Relaxed point defects in In2TeS4 (I4/m)

Each is one defect in a periodic cell, named by the atoms that it adds and removes. Nearby atoms may have rearranged, and its site needn't be the most stable one. Unless it was free, the lattice is the bulk crystal's, which may come from another functional.

Cl in place of one S atom (ClIn16S31Te8, charge +1), relaxed in r2SCAN+rVV10:
56
Lattice="7.2761 -7.2761 6.7571 7.2761 7.2761 6.7571 -7.2761 -7.2761 6.7571" pbc="T T T"
S 2.336 1.271 3.344
Te -3.608 -3.656 3.411
S 1.312 -2.327 3.39
In 0.031 -3.646 5.083
In 3.656 0.043 5.064
S 4.957 -6.053 6.754
S -2.378 -5.988 6.754
S 1.339 -4.941 6.762
S -1.295 -2.362 6.752
S 5.877 -2.325 6.754
S 2.396 -1.291 6.756
Te 0.038 -0.011 6.764
S 4.937 1.377 6.754
S 6.024 4.935 6.756
Te 7.223 7.087 6.757
In -3.621 -7.332 8.445
In 0.017 -3.648 8.431
In 3.658 0.044 8.447
In 3.614 -7.3 8.453
In 7.14 -3.433 8.52
In 7.33 3.6 8.488
S 1.318 -9.582 10.102
S 4.971 -8.569 10.124
S 2.337 -5.998 10.15
S -1.27 -4.963 10.125
S 6.032 -4.961 10.108
Te -3.614 -3.658 10.097
Te 3.641 -3.655 10.127
S 1.309 -2.328 10.117
S 4.976 -1.293 10.104
S 9.614 1.279 10.118
S -2.299 -8.568 10.165
S 8.59 -2.309 10.16
S 2.338 1.273 10.165
S 6.011 2.315 10.15
In -0.124 -10.703 11.75
In 3.686 -7.28 11.825
In 0.054 -3.673 11.782
In 7.311 -3.671 11.833
In 3.653 -0.057 11.822
In 10.885 -0.026 11.818
Cl 1.311 -11.951 13.516
S 2.36 -8.549 13.516
Te 0.03 -7.204 13.513
S 4.955 -5.959 13.512
S 1.338 -4.924 13.513
S 8.637 -4.942 13.513
S 5.988 -2.385 13.513
S 2.386 -1.394 13.513
S 9.619 -1.341 13.517
Te 7.273 -0.02 13.508
In 3.688 -7.279 15.204
In 7.311 -3.673 15.193
S 4.969 -8.57 16.907
S 6.037 -4.958 16.926
Te 3.647 -3.655 16.895

Cl in place of one S atom (ClIn16S31Te8, charge -1), loosely relaxed in r2SCAN+rVV10:
56
Lattice="7.2761 -7.2761 6.7571 7.2761 7.2761 6.7571 -7.2761 -7.2761 6.7571" pbc="T T T"
S 1.253 -2.31 3.352
S 2.372 1.305 3.408
In -0.008 -3.634 5.043
In 3.671 -0.068 5.068
S -1.314 -2.352 6.746
S 5.818 4.772 6.743
Te 6.959 -6.535 6.778
S -2.24 -6.008 6.755
S 4.551 -5.758 6.757
S 1.289 -4.913 6.752
S 6.226 -2.57 6.762
S 2.375 -1.367 6.759
Te 0.031 0.018 6.758
S 4.952 1.197 6.756
In -3.654 -7.255 8.425
In 3.533 -7.34 8.444
In 7.402 -4.102 8.398
In 3.67 -0.061 8.447
In 7.235 3.667 8.382
In -0.02 -3.639 8.454
S 8.564 -2.496 10.018
S -2.335 -8.589 10.079
S 4.968 -8.508 10.098
S 2.277 -6.011 10.141
S -1.245 -4.991 10.147
S 1.243 -2.309 10.143
S 2.364 1.316 10.097
S 9.561 1.258 10.131
S 6.031 2.297 10.111
Te 3.69 3.649 10.107
S 1.288 -9.757 10.25
Te -3.583 -3.643 10.15
Te 3.603 -3.625 10.172
S 4.931 -1.306 10.198
S 5.902 -4.976 10.282
In 3.72 -7.163 11.802
In 7.283 -3.612 11.821
In 10.823 -0.074 11.827
In 3.606 0.04 11.844
In 0.147 -11.367 11.889
In -0.037 -3.619 11.871
Cl 2.265 -11.648 13.504
S 2.474 -8.461 13.515
Te 0.109 -7.399 13.511
S 5.006 -5.897 13.517
S 1.327 -4.951 13.511
S 8.596 -4.909 13.518
S 5.956 -2.345 13.516
S 9.658 -1.465 13.513
S 2.152 -1.009 13.514
Te 7.268 -0.029 13.516
In 3.725 -7.174 15.228
In 7.283 -3.612 15.214
S 5.918 -4.975 16.769
S 4.976 -8.519 16.928
Te 3.614 -3.637 16.86

Cl in place of one S atom (ClIn16S31Te8, charge -3), relaxed in r2SCAN+rVV10:
56
Lattice="7.2761 -7.2761 6.7571 7.2761 7.2761 6.7571 -7.2761 -7.2761 6.7571" pbc="T T T"
S 1.237 -2.315 3.399
S 2.339 1.264 3.437
In 3.709 -0.138 5.011
In -0.017 -3.673 5.064
Te 6.854 -6.465 6.513
S 4.451 -5.925 6.575
S 5.999 -2.343 6.565
S -2.196 -6.043 6.746
S 2.384 -1.365 6.741
S 4.977 1.204 6.667
S 1.291 -4.91 6.795
S -1.321 -2.363 6.751
Te 0.04 0.026 6.756
S 5.84 4.812 6.809
Te -0.031 -7.331 6.882
In -3.745 -7.241 8.38
In 7.636 -3.942 8.413
In 3.793 -0.122 8.389
In 7.306 3.664 8.38
In 3.66 -7.28 8.51
In 0.007 -3.588 8.471
S 2.429 1.301 9.922
S -2.322 -8.558 9.975
S 1.225 -2.223 10.125
S 9.558 1.319 10.088
S 6.049 2.288 10.085
Te 3.711 3.637 10.063
S 5.017 -8.517 10.18
S 2.332 -5.983 10.192
S -1.247 -4.901 10.16
Te 10.95 -3.597 10.226
S 4.982 -1.275 10.231
S 1.295 -9.789 10.297
Te 3.694 -3.616 10.252
S 5.855 -4.988 10.428
S 8.743 -2.041 10.48
In 7.293 -3.546 11.804
In 10.379 -0.387 11.827
In 3.52 0.117 11.822
In -0.034 -11.281 11.909
In 3.713 -7.2 11.861
In -0.002 -3.503 11.887
Cl 2.372 -12.03 13.097
Te 0.053 -7.422 13.411
S 2.446 -8.587 13.524
S 1.383 -4.863 13.472
S 8.584 -4.924 13.493
S 2.274 -1.194 13.456
S 4.973 -5.966 13.598
S 5.953 -2.337 13.557
S 9.654 -1.564 13.89
In 7.345 -3.588 15.209
In 3.672 -7.278 15.262
S 5.897 -4.958 16.677
Te 3.628 -3.664 16.802
S 4.918 -8.545 17.02

Cl in place of one S atom (ClIn16S31Te8, charge -2, atomic moments summing to 0.7 μB), loosely relaxed in r2SCAN+rVV10:
56
Lattice="7.2761 -7.2761 6.7571 7.2761 7.2761 6.7571 -7.2761 -7.2761 6.7571" pbc="T T T"
S 1.223 -2.31 3.358
S 2.299 1.328 3.414
In -0.032 -3.642 5.05
In 3.656 -0.04 5.052
Te 6.934 -6.636 6.566
S 4.539 -5.771 6.676
S 4.999 1.156 6.745
Te -0.025 -7.326 6.813
S -2.222 -6.021 6.764
S 1.267 -4.915 6.762
S 6.297 -2.57 6.813
S -1.317 -2.344 6.757
S 2.386 -1.377 6.755
Te 0.053 0.021 6.773
S 5.796 4.715 6.78
In 3.596 -7.287 8.439
In -3.721 -7.205 8.418
In 3.726 -0.104 8.432
In 7.26 3.621 8.38
In 7.597 -4.214 8.453
In -0.027 -3.632 8.47
S -2.37 -8.561 10.038
S 2.386 1.315 10.014
Te 3.686 3.669 10.046
S 4.985 -8.506 10.101
S -1.264 -4.976 10.144
S 9.529 1.289 10.098
S 6.023 2.284 10.113
S 1.279 -9.776 10.247
S 2.296 -6.005 10.152
Te 3.608 -3.627 10.197
Te 10.907 -3.578 10.206
S 1.205 -2.284 10.15
S 8.598 -2.313 10.19
S 4.943 -1.297 10.237
S 5.849 -4.977 10.344
In 3.764 -7.141 11.808
In 7.261 -3.587 11.822
In 10.668 -0.106 11.827
In 3.586 0.107 11.826
In 0.149 -11.394 11.918
In -0.05 -3.619 11.875
Cl 2.397 -11.718 13.277
S 2.53 -8.488 13.518
Te 0.145 -7.476 13.505
S 5.022 -5.894 13.548
S 1.363 -4.925 13.487
S 8.589 -4.901 13.516
S 5.929 -2.343 13.542
S 2.129 -0.978 13.475
S 9.661 -1.481 13.608
In 3.74 -7.168 15.247
In 7.265 -3.625 15.221
S 5.883 -4.968 16.763
Te 3.596 -3.622 16.834
S 4.933 -8.518 16.981

Cl in place of one S atom (ClIn16S31Te8, atomic moments summing to 0.7 μB), loosely relaxed in r2SCAN+rVV10:
56
Lattice="7.2761 -7.2761 6.7571 7.2761 7.2761 6.7571 -7.2761 -7.2761 6.7571" pbc="T T T"
S 1.282 -2.31 3.383
S 2.357 1.301 3.389
In -0.003 -3.633 5.068
In 3.671 -0.025 5.073
Te 0.037 0.014 6.747
Te 7.015 -6.791 6.758
S -2.287 -6.011 6.758
S 4.652 -5.89 6.757
S 1.293 -4.929 6.76
S 6.175 -2.627 6.759
S -1.322 -2.35 6.755
S 2.391 -1.348 6.757
S 4.948 1.274 6.752
S 5.929 4.941 6.755
In -3.657 -7.285 8.438
In 7.382 -4.01 8.45
In -0.011 -3.635 8.446
In 3.675 -0.023 8.438
In 7.273 3.683 8.423
In 3.51 -7.353 8.458
S -2.322 -8.574 10.111
S 4.961 -8.527 10.1
S 8.565 -2.439 10.053
S 1.281 -2.308 10.124
S 2.356 1.302 10.116
S 9.567 1.274 10.12
S 6.032 2.323 10.111
Te 3.686 3.643 10.112
S 1.295 -9.7 10.204
S 2.289 -5.998 10.151
S -1.246 -4.956 10.161
S 5.948 -4.997 10.249
Te -3.594 -3.637 10.166
Te 3.632 -3.634 10.166
S 4.951 -1.295 10.162
In 0.115 -11.257 11.817
In 3.715 -7.193 11.806
In -0.002 -3.589 11.843
In 7.287 -3.603 11.83
In 10.785 -0.081 11.816
In 3.614 -0.001 11.83
Cl 2.081 -11.712 13.501
S 2.435 -8.47 13.514
Te 0.092 -7.361 13.518
S 4.996 -5.915 13.516
S 1.282 -4.957 13.512
S 8.591 -4.913 13.516
S 5.933 -2.355 13.515
S 9.622 -1.45 13.518
S 2.175 -1.094 13.513
Te 7.239 -0.021 13.494
In 3.717 -7.198 15.223
In 7.285 -3.606 15.2
S 5.955 -4.994 16.794
S 4.963 -8.528 16.931
Te 3.635 -3.638 16.862

Cl in place of one S atom (ClIn16S31Te8, charge +1), relaxed in HSE06:
56
Lattice="7.2761 -7.2761 6.7571 7.2761 7.2761 6.7571 -7.2761 -7.2761 6.7571" pbc="T T T"
S 2.38 1.285 3.348
Te -3.609 -3.655 3.402
S 1.329 -2.37 3.39
In 0.026 -3.649 5.084
In 3.655 0.04 5.068
S 4.968 -6.102 6.754
S -2.354 -6.038 6.754
S 1.297 -4.958 6.76
S -1.259 -2.347 6.753
S 5.91 -2.308 6.754
S 2.38 -1.259 6.757
Te 0.04 -0.013 6.756
S 4.949 1.341 6.753
S 6.065 4.951 6.756
Te 7.233 7.097 6.755
In -3.62 -7.335 8.445
In 0.016 -3.651 8.428
In 3.659 0.041 8.443
In 3.61 -7.3 8.456
In 7.144 -3.43 8.521
In 7.325 3.601 8.492
S 1.33 -9.617 10.101
S 4.931 -8.581 10.126
S -1.285 -4.927 10.124
S 6.019 -4.924 10.111
Te -3.613 -3.657 10.11
Te 3.646 -3.654 10.124
S 1.326 -2.37 10.117
S 4.936 -1.305 10.102
S 9.652 1.296 10.115
S -2.339 -8.581 10.169
S 2.374 -5.98 10.152
S 8.603 -2.345 10.161
S 2.382 1.286 10.16
S 5.993 2.35 10.151
In -0.121 -10.7 11.749
In 3.682 -7.28 11.826
In 0.051 -3.673 11.778
In 7.312 -3.67 11.833
In 3.652 -0.06 11.823
In 10.88 -0.026 11.816
Cl 1.289 -11.944 13.516
S 2.339 -8.507 13.516
Te 0.029 -7.195 13.512
S 4.969 -5.996 13.511
S 8.598 -4.957 13.514
S 1.293 -4.935 13.514
S 6.023 -2.37 13.512
S 2.374 -1.366 13.515
S 9.607 -1.306 13.517
Te 7.278 -0.03 13.511
In 3.686 -7.278 15.201
In 7.309 -3.67 15.193
S 4.928 -8.582 16.905
S 6.023 -4.922 16.923
Te 3.65 -3.654 16.902

Cl in place of one S atom (ClIn16S31Te8, atomic moments summing to 0.6 μB), relaxed in HSE06:
56
Lattice="7.2761 -7.2761 6.7571 7.2761 7.2761 6.7571 -7.2761 -7.2761 6.7571" pbc="T T T"
S 1.315 -2.36 3.377
S 2.393 1.314 3.392
In 0.01 -3.635 5.066
In 3.666 -0.02 5.071
Te 7.01 -6.787 6.761
S -2.299 -6.044 6.753
S 4.664 -5.919 6.759
S 1.269 -4.946 6.759
S 6.199 -2.61 6.761
S -1.264 -2.335 6.753
S 2.369 -1.3 6.758
Te 0.039 0.023 6.755
S 4.958 1.234 6.753
S 6.007 4.999 6.755
In -3.671 -7.292 8.436
In 7.373 -3.977 8.443
In 0.001 -3.639 8.446
In 3.67 -0.019 8.44
In 7.264 3.686 8.426
In 3.509 -7.356 8.461
S -2.374 -8.596 10.106
S 4.925 -8.546 10.111
Te 3.638 -3.647 10.139
S 8.576 -2.48 10.056
S 1.311 -2.358 10.126
S 2.392 1.317 10.111
S 9.603 1.289 10.117
S 6.013 2.361 10.121
Te 3.683 3.635 10.114
S 1.306 -9.735 10.193
S 2.325 -5.985 10.153
S 5.95 -4.973 10.226
S -1.262 -4.92 10.156
Te -3.596 -3.647 10.151
S 4.9 -1.318 10.168
In 0.109 -11.213 11.821
In 3.715 -7.196 11.809
In -0.008 -3.586 11.842
In 7.287 -3.622 11.826
In 10.785 -0.081 11.814
In 3.596 -0.012 11.831
Cl 2.043 -11.698 13.501
S 2.421 -8.445 13.516
Te 0.096 -7.347 13.519
S 5.014 -5.946 13.515
S 1.221 -4.989 13.514
S 8.566 -4.928 13.515
S 5.983 -2.344 13.511
S 9.602 -1.417 13.516
S 2.16 -1.058 13.516
Te 7.233 -0.01 13.511
In 3.719 -7.2 15.222
In 7.284 -3.622 15.199
S 5.961 -4.967 16.818
S 4.925 -8.548 16.924
Te 3.642 -3.65 16.884

Cl in place of one S atom (ClIn16S31Te8, charge -1), loosely relaxed in HSE06:
56
Lattice="7.2761 -7.2761 6.7571 7.2761 7.2761 6.7571 -7.2761 -7.2761 6.7571" pbc="T T T"
S 1.271 -2.352 3.35
S 2.416 1.314 3.406
In -0.002 -3.632 5.045
In 3.675 -0.064 5.068
S -1.272 -2.342 6.749
S 5.856 4.793 6.748
Te 6.937 -6.463 6.771
S -2.241 -6.047 6.753
S 4.561 -5.777 6.757
S 1.256 -4.928 6.754
S 6.251 -2.536 6.76
S 2.362 -1.323 6.759
Te 0.03 0.018 6.756
S 4.957 1.173 6.754
In -3.663 -7.278 8.418
In 7.379 -4.057 8.398
In 3.677 -0.059 8.446
In 7.229 3.664 8.389
In 3.536 -7.346 8.45
In -0.01 -3.635 8.457
S 8.581 -2.536 10.031
S -2.374 -8.609 10.08
S 4.935 -8.526 10.105
S 2.315 -6.002 10.142
S -1.257 -4.957 10.141
S 1.265 -2.349 10.149
S 2.411 1.321 10.1
S 9.597 1.271 10.13
S 6.02 2.327 10.122
Te 3.692 3.628 10.101
S 1.307 -9.8 10.234
Te -3.584 -3.661 10.163
Te 3.605 -3.632 10.172
S 4.897 -1.331 10.193
S 5.898 -4.944 10.271
In 3.72 -7.174 11.803
In 7.282 -3.623 11.822
In 10.821 -0.077 11.821
In 3.602 0.007 11.847
In 0.123 -11.324 11.885
In -0.045 -3.616 11.87
Cl 2.23 -11.638 13.504
S 2.452 -8.433 13.515
Te 0.123 -7.374 13.514
S 5.019 -5.937 13.517
S 1.284 -4.965 13.511
S 8.561 -4.929 13.516
S 5.997 -2.335 13.513
S 9.651 -1.422 13.514
S 2.166 -1.02 13.513
Te 7.258 -0.017 13.515
In 3.724 -7.182 15.229
In 7.282 -3.621 15.208
S 5.912 -4.938 16.774
S 4.941 -8.533 16.925
Te 3.614 -3.64 16.858

Cl in place of one S atom (ClIn16S31Te8, charge -2, atomic moments summing to 0.7 μB), relaxed in HSE06:
56
Lattice="7.2761 -7.2761 6.7571 7.2761 7.2761 6.7571 -7.2761 -7.2761 6.7571" pbc="T T T"
S 1.242 -2.351 3.348
S 2.345 1.33 3.43
In -0.023 -3.637 5.047
In 3.661 -0.049 5.051
Te 6.919 -6.588 6.584
S 4.559 -5.78 6.686
S 2.36 -1.334 6.747
S 5.007 1.116 6.735
Te -0.035 -7.311 6.809
S -2.224 -6.054 6.767
S 1.234 -4.923 6.764
S 6.331 -2.552 6.793
S -1.279 -2.332 6.751
Te 0.037 0.024 6.774
S 5.83 4.729 6.777
In 3.597 -7.286 8.449
In -3.733 -7.217 8.416
In 3.72 -0.104 8.424
In 7.259 3.614 8.376
In 7.583 -4.191 8.459
In -0.024 -3.624 8.473
S -2.414 -8.584 10.037
S 2.438 1.328 10.013
Te 3.693 3.655 10.045
S 4.956 -8.515 10.105
S -1.278 -4.941 10.135
S 9.563 1.296 10.104
S 6.017 2.314 10.118
S 1.306 -9.812 10.229
S 2.334 -5.989 10.157
Te 3.621 -3.63 10.216
Te 10.895 -3.577 10.204
S 1.218 -2.316 10.154
S 8.615 -2.339 10.219
S 4.908 -1.313 10.226
S 5.839 -4.94 10.351
In 3.747 -7.162 11.809
In 7.257 -3.584 11.833
In 10.689 -0.089 11.832
In 3.587 0.086 11.827
In 0.157 -11.375 11.912
In -0.051 -3.625 11.871
Cl 2.385 -11.722 13.234
S 2.505 -8.481 13.516
Te 0.149 -7.489 13.496
S 5.018 -5.942 13.55
S 1.326 -4.946 13.485
S 8.544 -4.918 13.517
S 5.964 -2.325 13.549
S 2.138 -0.97 13.474
S 9.658 -1.426 13.603
In 3.714 -7.185 15.244
In 7.267 -3.624 15.22
S 5.882 -4.926 16.773
Te 3.6 -3.626 16.845
S 4.891 -8.531 16.976

Cl in place of one S atom (ClIn16S31Te8, charge -3), loosely relaxed in HSE06:
56
Lattice="7.2761 -7.2761 6.7571 7.2761 7.2761 6.7571 -7.2761 -7.2761 6.7571" pbc="T T T"
S 1.26 -2.351 3.395
S 2.379 1.276 3.432
In 3.703 -0.137 5.007
In -0.005 -3.664 5.065
Te 6.835 -6.432 6.491
S 4.45 -5.942 6.583
S 6.051 -2.339 6.566
S -2.213 -6.069 6.739
S 2.368 -1.327 6.735
Te 0.035 0.035 6.742
S 5.003 1.154 6.662
S 1.257 -4.923 6.798
S -1.274 -2.343 6.752
S 5.873 4.836 6.808
Te -0.049 -7.321 6.878
In -3.748 -7.254 8.38
In 7.668 -3.947 8.424
In 3.789 -0.127 8.383
In 7.305 3.667 8.38
In 3.651 -7.284 8.512
In 0.015 -3.582 8.475
S 2.475 1.312 9.922
S -2.368 -8.59 9.975
Te 3.716 3.629 10.048
S 1.238 -2.251 10.132
S 9.583 1.312 10.108
S 6.04 2.329 10.094
S 4.982 -8.526 10.184
S 2.378 -5.968 10.199
S -1.271 -4.857 10.155
Te 10.947 -3.587 10.222
S 4.946 -1.291 10.227
S 1.31 -9.834 10.276
Te 3.705 -3.617 10.252
S 5.845 -4.951 10.446
S 8.763 -2.055 10.513
In 7.292 -3.534 11.819
In 10.397 -0.386 11.834
In 3.518 0.098 11.817
In -0.025 -11.274 11.9
In 3.711 -7.211 11.867
In -0.004 -3.507 11.886
Cl 2.351 -12.04 13.064
Te 0.06 -7.44 13.408
S 2.444 -8.567 13.528
S 1.343 -4.875 13.473
S 8.547 -4.929 13.5
S 2.246 -1.151 13.455
S 4.984 -6.005 13.606
S 5.976 -2.313 13.563
S 9.625 -1.535 13.882
In 7.329 -3.593 15.206
In 3.66 -7.28 15.268
S 5.887 -4.935 16.684
Te 3.628 -3.685 16.806
S 4.891 -8.562 17.013

One S vacancy (In16S31Te8, charge +2), loosely relaxed in r2SCAN+rVV10:
55
Lattice="7.2761 -7.2761 6.7571 7.2761 7.2761 6.7571 -7.2761 -7.2761 6.7571" pbc="T T T"
S 2.337 1.256 3.306
Te -3.588 -3.661 3.427
S 1.319 -2.361 3.41
In 0.046 -3.714 5.091
In 3.585 0.062 5.082
S 4.977 -6.058 6.748
Te 7.225 0.125 6.741
S -2.335 -6.015 6.756
S 1.373 -4.991 6.76
S -1.304 -2.435 6.751
S 5.686 -2.326 6.756
S 2.372 -1.323 6.759
Te -0.01 -0.106 6.774
S 4.892 1.417 6.752
S 6.092 5.051 6.756
Te 7.263 7.193 6.76
In -3.605 -7.334 8.422
In 0.04 -3.71 8.421
In 3.578 0.081 8.428
In 3.66 -7.321 8.455
In 7.31 3.633 8.498
In 6.819 -2.793 8.827
S 1.376 -9.515 9.949
S 6.077 -4.868 10.013
S 4.944 -1.279 10.043
S 4.997 -8.581 10.149
S -1.271 -4.977 10.138
Te -3.585 -3.672 10.089
Te 3.6 -3.745 10.14
S 1.311 -2.356 10.1
S 9.622 1.242 10.115
S 5.999 2.302 10.136
Te 10.878 3.517 10.144
S -2.33 -8.567 10.218
S 2.349 -6.023 10.151
S 2.332 1.265 10.209
S 8.658 -2.245 10.318
In -0.456 -10.077 11.445
In 3.649 -7.352 11.844
In 7.37 -3.792 11.85
In 0.036 -3.642 11.776
In 3.671 -0.052 11.843
In 10.926 -0.057 11.815
S 2.273 -8.611 13.515
S 4.915 -6.015 13.514
S 8.689 -5.056 13.514
S 1.286 -4.934 13.517
S 6.053 -2.464 13.514
S 2.406 -1.418 13.509
S 9.665 -1.366 13.522
Te 7.338 -0.111 13.507
In 3.656 -7.36 15.185
In 7.369 -3.793 15.178
S 4.998 -8.589 16.885
S 6.086 -4.875 17.018

One S vacancy (In16S31Te8), loosely relaxed in r2SCAN+rVV10:
55
Lattice="7.2761 -7.2761 6.7571 7.2761 7.2761 6.7571 -7.2761 -7.2761 6.7571" pbc="T T T"
S 1.254 -2.302 3.349
S 2.386 1.281 3.373
In 0.009 -3.619 5.055
In 3.631 -0.077 5.068
S 4.94 1.204 6.748
Te 0.101 -7.217 6.759
S -2.25 -5.871 6.752
S 4.778 -5.749 6.761
S 1.358 -4.866 6.759
S 6.116 -2.546 6.767
S -1.312 -2.347 6.754
S 2.324 -1.36 6.755
S 5.933 4.968 6.752
In -3.505 -7.216 8.44
In 3.632 -0.066 8.434
In 7.207 3.686 8.395
In 3.698 -7.28 8.459
In 7.228 -4.016 8.474
In 0 -3.621 8.457
S 8.532 -2.486 9.988
S -2.322 -8.608 10.118
S 2.302 -6.032 10.127
Te -3.597 -3.669 10.115
S 4.956 -1.326 10.139
S 2.382 1.285 10.131
S 6.015 2.315 10.127
Te 3.673 3.614 10.136
S 4.981 -8.55 10.157
S -1.254 -4.964 10.151
Te 3.571 -3.645 10.211
S 1.256 -2.303 10.154
S 9.578 1.235 10.15
S 1.251 -9.756 10.277
S 5.886 -5.009 10.322
In -0.055 -11.272 11.802
In 3.62 -7.287 11.829
In 7.283 -3.597 11.83
In 10.973 -0.009 11.825
In 3.772 0.064 11.816
In -0.054 -3.59 11.876
Te 0.078 -13.693 13.503
S 2.396 -8.653 13.524
Te 0.039 -7.391 13.506
Te 7.245 -7.256 13.514
S 4.897 -5.971 13.518
S 1.265 -4.966 13.52
S 8.583 -4.901 13.516
S 5.996 -2.283 13.51
S 9.688 -1.314 13.523
S 2.254 -0.924 13.507
In 3.633 -7.291 15.213
In 7.276 -3.597 15.197
S 5.887 -5.005 16.716
Te 3.568 -3.652 16.818
S 4.987 -8.553 16.89

One S vacancy (In16S31Te8, charge -2), loosely relaxed in r2SCAN+rVV10:
55
Lattice="7.2761 -7.2761 6.7571 7.2761 7.2761 6.7571 -7.2761 -7.2761 6.7571" pbc="T T T"
Te -3.655 -3.671 3.41
S 1.191 -2.311 3.384
S 2.353 1.293 3.487
Te 3.737 3.706 3.49
In 3.673 -0.135 5.049
In -0.043 -3.649 5.082
S 4.607 -5.947 6.507
S -2.366 -5.874 6.742
S 5.001 1.163 6.699
S 1.31 -4.891 6.785
S 6.064 -2.487 6.769
S -1.284 -2.33 6.8
S 2.362 -1.357 6.787
S 5.852 4.856 6.805
Te -0.027 -7.238 6.886
In 8.077 -3.981 8.254
In -3.704 -7.169 8.431
In 3.72 -0.062 8.426
In 7.238 3.627 8.402
In 3.768 -7.236 8.451
In 0.089 -3.547 8.503
S -2.359 -8.568 10.003
S 9.52 1.301 10.049
Te 10.814 3.615 10.042
S 2.422 -5.951 10.126
S 6.085 -4.848 10.12
S 2.389 1.266 10.085
S 5.986 2.298 10.14
S 4.979 -8.546 10.174
S -1.191 -4.896 10.155
Te 3.823 -3.632 10.155
S 1.32 -2.246 10.191
S 5.067 -1.25 10.153
S 1.198 -9.835 10.352
S 8.783 -2.088 10.425
In 3.65 -7.256 11.836
In 7.324 -3.543 11.792
In 10.472 -0.31 11.775
In 3.706 0.002 11.81
In -0.164 -11.37 11.894
In 0.018 -3.53 11.9
Te -0.209 -13.97 13.125
S 2.476 -8.646 13.534
Te 0.028 -7.525 13.477
Te 7.298 -7.23 13.502
S 4.954 -5.938 13.493
S 1.333 -4.902 13.51
S 8.579 -4.88 13.531
S 5.953 -2.306 13.509
S 2.191 -0.993 13.463
S 9.529 -1.382 13.828
In 3.697 -7.237 15.214
In 7.251 -3.589 15.213
S 5.803 -4.993 16.659
S 4.959 -8.519 16.961

One S vacancy (In16S31Te8, charge -1, atomic moments summing to 0.6 μB), loosely relaxed in r2SCAN+rVV10:
55
Lattice="7.2761 -7.2761 6.7571 7.2761 7.2761 6.7571 -7.2761 -7.2761 6.7571" pbc="T T T"
S 1.212 -2.292 3.345
S 2.323 1.318 3.397
In -0.022 -3.608 5.059
In 3.614 -0.051 5.053
S -2.319 -5.865 6.748
S 4.767 -5.797 6.695
S 4.974 1.166 6.732
Te 0.044 -7.214 6.789
S 1.324 -4.866 6.76
S 6.155 -2.563 6.804
S -1.312 -2.332 6.774
S 2.328 -1.349 6.755
S 5.89 4.891 6.777
In 3.735 -7.267 8.448
In -3.624 -7.18 8.429
In 7.665 -4.056 8.429
In 3.67 -0.081 8.425
In 7.229 3.632 8.39
In 0.013 -3.599 8.481
S -2.364 -8.564 10.071
S 2.352 -6.009 10.117
S -1.256 -4.937 10.142
S 5.013 -1.308 10.134
S 2.387 1.267 10.102
S 9.54 1.278 10.111
S 6.007 2.302 10.14
Te 3.648 3.609 10.136
Te 10.832 3.654 10.076
S 4.974 -8.557 10.163
S 5.971 -4.944 10.231
Te 3.681 -3.651 10.175
Te 10.911 -3.569 10.21
S 1.278 -2.295 10.166
S 8.602 -2.281 10.206
S 1.231 -9.801 10.316
In 3.64 -7.267 11.83
In 7.268 -3.567 11.833
In 3.765 0.041 11.796
In 10.825 -0.005 11.827
In -0.038 -11.38 11.869
In -0.033 -3.598 11.874
Te -0.01 -13.946 13.267
S 2.443 -8.668 13.525
Te 0.044 -7.515 13.489
Te 7.256 -7.238 13.515
S 4.909 -5.945 13.512
S 1.296 -4.953 13.503
S 8.563 -4.881 13.534
S 5.96 -2.283 13.535
S 2.247 -0.993 13.454
S 9.63 -1.305 13.585
In 3.637 -7.255 15.209
In 7.245 -3.593 15.223
S 5.835 -4.986 16.715
S 4.939 -8.519 16.934

One S vacancy (In16S31Te8, charge +1, atomic moments summing to 0.6 μB), relaxed in r2SCAN+rVV10:
55
Lattice="7.2761 -7.2761 6.7571 7.2761 7.2761 6.7571 -7.2761 -7.2761 6.7571" pbc="T T T"
S 2.351 1.25 3.335
Te -3.576 -3.689 3.431
S 1.307 -2.375 3.4
In 0.054 -3.743 5.074
In 3.589 0.006 5.082
S -2.292 -6.01 6.754
S 4.973 -5.929 6.751
S 1.389 -4.997 6.757
S -1.29 -2.466 6.754
S 5.673 -2.351 6.755
S 2.361 -1.37 6.76
Te -0.02 -0.139 6.76
Te 7.211 0.186 6.756
S 4.859 1.378 6.754
S 5.923 4.979 6.755
In -3.589 -7.302 8.423
In 3.762 -7.309 8.432
In 0.048 -3.744 8.437
In 3.587 0.014 8.432
In 7.207 3.742 8.439
In 6.81 -2.889 8.802
S 1.363 -9.541 9.97
S 2.36 -6.052 10.119
S 6.055 -4.906 10.059
Te -3.574 -3.695 10.089
S 1.304 -2.373 10.106
S 4.957 -1.309 10.065
S 9.637 1.218 10.149
S 6.002 2.302 10.109
Te 10.86 3.512 10.103
S -2.32 -8.59 10.204
S 5.009 -8.594 10.17
S -1.27 -4.977 10.166
Te 3.58 -3.759 10.179
S 2.348 1.254 10.179
S 8.639 -2.276 10.284
In -0.45 -10.153 11.471
In 3.621 -7.371 11.838
In -0.066 -3.53 11.83
In 3.684 -0.026 11.845
In 11.039 -0.04 11.835
In 7.382 -3.801 11.851
Te 0.141 -14.215 13.516
S 2.253 -8.616 13.513
S 4.906 -6.05 13.514
S 8.684 -5.075 13.52
S 1.252 -4.903 13.514
S 6.068 -2.461 13.507
S 9.719 -1.354 13.514
S 2.366 -1.296 13.514
Te 7.396 -0.119 13.521
In 3.624 -7.374 15.189
In 7.366 -3.796 15.175
S 5.012 -8.599 16.855
S 6.062 -4.901 16.983
